Computed properties of Zn2AuGaSe4 (Amm2)

Zn2AuGaSe4 was derived from Be2CuGaSe4 (I-42m; itself a constructed crystal) by replacing Be by Zn, then rearranging the Cu and Ga atoms into a pattern of space group Amm2, then replacing Cu by Au.

Method
Structure relaxed by r2SCAN in the program VASP. Relaxed separately: PBEsol (GPAW) and the machine-learned potential MACE-MPA-0.

Computing times, on virtual CPUs of a shared Intel Xeon server
Method | k-points | One run
r2SCAN (VASP) | 6×4×4 | not given
PBEsol (GPAW) | 6×4×4 | 4.1 min on 2 CPUs
SCAN (GPAW) | 6×4×4 | 18 min on 8 CPUs
MS1 (VASP) | 6×4×4 | not given
MACE-MPA-0 | n/a | under 1 s on 1 CPU
One run is the wall time to compute the 8-atom cell from scratch, at fixed geometry with those k-points, plus any analysis of its bands, orbitals and charges, which differs between methods.

Optical values are for the mean permittivity over polarisations, from direct transitions, broadened by 0.1 eV or more, and lack excitons, local fields and phonons. They have a k-mesh of their own (10×8×8), which can leave them a few per cent off. Free electrons have Gaussian fillings of 0.2 eV here, and an assumed damping of 0.1 eV. In tests on known metals, the reflectance of orange or red light was typically 5 points off, but up to 30 in coloured ones such as copper and gold. In tests on known crystals, the index and extinction at 193 nm were typically 0.1 off, and at times 0.6.

Structure
The crystal is orthorhombic (Amm2). Its primitive cell in JSON:
{"lattice_angstrom": [[-2.8945, -2.8945, 0.0], [-2.8828, 2.8828, -5.7687], [2.8828, -2.8828, -5.7687]], "species": ["Zn", "Zn", "Au", "Ga", "Se", "Se", "Se", "Se"], "fractional": [[0.5, 0.487, 0.0168], [0.5, 0.0168, 0.487], [0.0, 0.0058, 0.0058], [0.0, 0.4907, 0.4907], [0.0, 0.6193, 0.1254], [0.0, 0.1254, 0.6193], [0.5, 0.6227, 0.6227], [0.5, 0.1323, 0.1323]]}

Properties
Formation energy (eV/atom): r2SCAN gives −0.536, PBEsol gives −0.414, MACE-MPA-0 gives −0.470
Volume per atom (Å³): r2SCAN gives 24.07, PBEsol gives 23.77, MACE-MPA-0 gives 25.17
Reflectance at 589 nm (%): r2SCAN gives 23.8, PBEsol gives 26.3
Refractive index at 589 nm: r2SCAN gives 2.77, PBEsol gives 2.91
Extinction coefficient at 193 nm: r2SCAN gives 2.03, PBEsol gives 2.26

It has no band gap in r2SCAN.

Stability
At 0 K, MACE-MPA-0 finds a vibration that is very soft or unstable.